Relaxed structures from a DFT study of Si(OEt)4 adsorbed on amorphous SiO2 with 4.1 OH per nm²

They can include metastable forms and reference structures, such as a clean host or a free molecule. Learned potentials proposed many of the starting structures, and made any amorphous part.

A slab (C8H32O64Si30), relaxed in r2SCAN+rVV10 with the first 34 atoms held:
134
Lattice="12.0481 0 0 -0.1842 12.0409 0 0 0 35" pbc="T T F"
H 6.495 8.504 5
H 1.397 2.37 5.221
H 5.891 4.253 5.189
H 11.44 11.547 5.236
O 0.269 11.591 5.618
O 0.771 2.226 5.933
O 8.161 3.645 6.092
H 10.633 4.226 6.212
Si 6.606 3.958 6.436
Si 6.571 8.685 6.449
Si 0.771 0.764 6.654
O 7.192 10.182 6.744
H 2.94 4.14 6.884
Si 9.444 3.98 7.027
O 5.941 2.668 7.147
O 7.549 7.546 7.092
O 5.076 8.57 7.086
O 2.237 0.405 7.21
O 6.488 5.182 7.481
O 9.145 0.083 7.704
O 11.695 0.874 7.784
O 9.067 5.368 7.81
O 3.884 10.753 7.875
O 9.703 2.679 7.951
Si 7.654 6.183 7.968
Si 7.948 10.878 8
Si 3.326 0.06 8.346
Si 10.2 1.178 8.301
Si 4.285 9.267 8.312
O 8.806 9.659 8.647
O 2.967 8.441 8.835
O 6.863 11.426 9.101
O 5.329 9.28 9.562
O 2.308 11.819 9.685
Si 3.013 4.292 8.33
O 2.998 5.887 8.464
O 4.47 1.166 8.662
Si 5.366 2.516 8.668
O 4.386 3.75 8.989
O 1.81 3.573 9.147
O 7.32 6.414 9.536
Si 2.841 7.021 9.573
O 6.532 2.624 9.804
O 10.358 1.097 9.902
Si 9.197 9.473 10.217
O 1.401 6.793 10.285
O 10.678 10.005 10.511
O 11.735 3.275 10.551
O 4.133 7.026 10.571
Si 1.301 3.311 10.666
O 9.004 7.956 10.706
Si 7.11 11.49 10.705
O 9.05 3.18 10.776
Si 10.459 2.36 10.921
Si 4.966 8.393 10.906
O 7.975 0.86 11.024
Si 7.618 2.431 10.997
Si 7.661 7.079 10.963
Si 2.012 0.282 11.14
O 8.169 10.352 11.104
O 1.957 1.917 11.225
O 0.339 11.787 11.39
O 6.41 7.99 11.488
O 1.705 4.579 11.624
O 5.869 11.344 11.736
Si 1.181 6.123 11.755
Si 11.417 10.584 11.827
O 3.984 9.251 11.854
O 7.941 6.049 12.17
O 2.782 11.621 12.255
O 10.732 1.834 12.414
O 11.726 6.139 12.37
O 0.225 9.327 12.379
O 7.124 2.754 12.505
O 1.971 7.19 12.708
H 4.105 5.682 12.897
Si 3.381 10.274 12.948
O 10.361 11.24 12.887
H 3.646 3.211 12.99
H 5.601 4.737 12.958
Si 1.173 8.459 13.372
Si 5.955 11.299 13.387
Si 10.314 0.714 13.506
C 4.706 5.017 13.517
H 8.033 10.476 13.584
Si 8.259 6.479 13.721
O 9.716 7.214 13.715
O 8.74 0.946 13.804
Si 7.39 1.863 13.866
C 3.929 3.777 13.881
Si 11.201 6.61 13.86
O 2.291 9.507 13.881
O 7.133 10.289 13.879
O 4.573 10.691 13.941
O 6.216 0.752 13.968
H 7.053 8.355 14.131
H 5.013 5.568 14.408
O 7.13 7.418 14.367
O 0.166 7.763 14.438
H 4.533 3.122 14.521
H 1.966 0.004 14.583
O 2.718 4.154 14.572
O 8.385 5.133 14.633
O 11.136 0.869 14.868
H 9.309 4.978 14.912
O 11.073 5.354 14.866
H 11.999 1.32 14.961
H 7.588 3.734 15.024
H 3.392 0.852 15.196
O 7.293 2.806 15.153
H 11.842 4.93 15.325
C 2.347 0.609 15.406
O 1.553 1.82 15.398
Si 2.132 3.294 15.806
O 0.852 4.186 16.306
H 4.5 4.623 16.584
H 2.587 10.985 16.673
C 2.018 11.916 16.716
H 10.404 3.294 16.813
H 0.97 11.671 16.9
O 3.22 3.031 16.976
H 11.517 2.017 17.306
H 5.846 2.659 17.311
C 4.176 4.005 17.428
H 2.582 0.479 17.539
C 11.153 3.013 17.556
C 0.23 4.019 17.602
H 11.914 5.009 17.884
C 5.35 3.29 18.049
H 3.684 4.662 18.153
H 1 3.722 18.32
H 6.075 4.018 18.416
H 10.664 2.968 18.531
H 5.022 2.673 18.886

A slab (C8H32O64Si30), relaxed in r2SCAN+rVV10 with the first 34 atoms held:
134
Lattice="12.0481 0 0 -0.1842 12.0409 0 0 0 35" pbc="T T F"
H 6.495 8.504 5
H 1.397 2.37 5.221
H 5.891 4.253 5.189
H 11.44 11.547 5.236
O 0.269 11.591 5.618
O 0.771 2.226 5.933
O 8.161 3.645 6.092
H 10.633 4.226 6.212
Si 6.606 3.958 6.436
Si 6.571 8.685 6.449
Si 0.771 0.764 6.654
O 7.192 10.182 6.744
H 2.94 4.14 6.884
Si 9.444 3.98 7.027
O 5.941 2.668 7.147
O 7.549 7.546 7.092
O 5.076 8.57 7.086
O 2.237 0.405 7.21
O 6.488 5.182 7.481
O 9.145 0.083 7.704
O 11.695 0.874 7.784
O 9.067 5.368 7.81
O 3.884 10.753 7.875
O 9.703 2.679 7.951
Si 7.654 6.183 7.968
Si 7.948 10.878 8
Si 3.326 0.06 8.346
Si 10.2 1.178 8.301
Si 4.285 9.267 8.312
O 8.806 9.659 8.647
O 2.967 8.441 8.835
O 6.863 11.426 9.101
O 5.329 9.28 9.562
O 2.308 11.819 9.685
Si 3.021 4.296 8.331
O 3.022 5.892 8.465
O 4.472 1.163 8.661
Si 5.371 2.511 8.672
O 4.388 3.744 8.991
O 1.81 3.601 9.159
O 7.308 6.417 9.533
Si 2.853 7.022 9.575
O 6.53 2.61 9.818
O 10.35 1.09 9.901
Si 9.198 9.459 10.211
O 1.409 6.79 10.28
O 11.72 3.278 10.537
O 10.691 9.969 10.481
O 4.131 7.035 10.586
Si 1.284 3.317 10.666
O 8.995 7.946 10.705
Si 7.114 11.484 10.705
O 9.045 3.171 10.784
Si 10.455 2.352 10.921
Si 4.96 8.407 10.914
O 7.974 0.851 11.049
Si 7.615 2.424 11.018
Si 7.646 7.077 10.961
Si 2.001 0.283 11.137
O 8.179 10.347 11.099
O 1.936 1.918 11.215
O 0.328 11.78 11.357
O 6.406 8.001 11.492
O 1.667 4.576 11.652
Si 1.161 6.131 11.746
O 5.873 11.323 11.732
Si 11.423 10.565 11.792
O 3.971 9.27 11.852
O 7.915 6.038 12.163
O 11.693 6.186 12.329
O 0.25 9.321 12.343
O 2.757 11.634 12.273
O 10.751 1.815 12.404
O 7.143 2.745 12.533
O 1.959 7.169 12.727
O 10.339 11.203 12.831
H 3.707 2.794 12.961
Si 3.373 10.29 12.958
Si 1.175 8.465 13.364
Si 5.974 11.267 13.382
Si 10.362 0.667 13.483
H 8.024 10.363 13.5
Si 8.236 6.463 13.713
O 9.679 7.233 13.691
Si 11.171 6.645 13.823
O 8.823 0.989 13.866
Si 7.435 1.853 13.888
O 2.294 9.5 13.887
O 7.136 10.226 13.853
O 4.577 10.7 13.939
O 6.301 0.705 13.977
C 3.653 2.919 14.043
H 1.537 3.362 14.142
H 7.006 8.311 14.139
H 1.924 1.637 14.222
H 3.955 3.939 14.285
O 7.094 7.374 14.374
O 0.14 7.787 14.421
H 4.356 2.228 14.507
C 2.256 2.631 14.533
O 8.404 5.119 14.617
O 11.359 0.654 14.734
O 11.101 5.369 14.814
H 9.332 4.979 14.892
H 7.572 3.72 15.046
O 7.321 2.783 15.184
H 2.718 6.19 15.19
H 11.497 1.417 15.333
H 11.803 5.226 15.501
O 2.248 2.658 15.974
H 9.71 2.868 16.201
C 2.963 6.085 16.249
H 3.586 5.198 16.373
O 11.722 2.646 16.475
H 3.547 6.957 16.548
O 0.85 4.918 16.642
Si 1.106 3.316 16.895
C 10.43 3.006 17.011
H 1.109 6.902 16.992
C 1.708 5.995 17.084
H 10.437 4.066 17.284
H 1.433 0.466 17.854
H 10.101 1.08 17.902
H 1.937 5.833 18.139
C 10.071 2.133 18.188
H 3.294 2.06 18.358
O 1.533 3.141 18.441
H 9.059 2.369 18.522
C 1.672 0.741 18.884
C 2.368 2.083 18.938
H 10.76 2.294 19.018
H 2.142 12.009 19.294
H 0.749 0.756 19.464
H 2.613 2.354 19.967

The free adsorbate (C8H20O4Si), relaxed in r2SCAN+rVV10:
33
C8H20O4Si
Si -0.361 0.379 -0.242
C 2.8 0.313 2.132
C 1.65 0.986 1.422
O 0.845 -0.012 0.792
H 3.416 -0.241 1.422
H 2.429 -0.386 2.882
H 3.427 1.055 2.629
H 2.018 1.693 0.669
H 1.035 1.552 2.13
C -3.709 0.263 0.889
C -2.377 0.683 1.467
O -1.542 1.243 0.451
H -4.359 -0.126 1.676
H -4.203 1.114 0.421
H -3.568 -0.513 0.137
H -2.509 1.455 2.23
H -1.879 -0.17 1.944
C 1.542 2.034 -3.27
C 1.188 0.903 -2.336
O 0.183 1.348 -1.428
H 0.662 2.355 -3.827
H 1.921 2.888 -2.708
H 2.308 1.717 -3.98
H 0.814 0.04 -2.9
H 2.075 0.573 -1.778
C -0.646 -3.056 0.529
C -0.264 -2.3 -0.724
O -0.935 -1.041 -0.781
H -1.728 -3.188 0.578
H -0.177 -4.042 0.537
H -0.316 -2.511 1.414
H 0.821 -2.153 -0.762
H -0.562 -2.854 -1.617
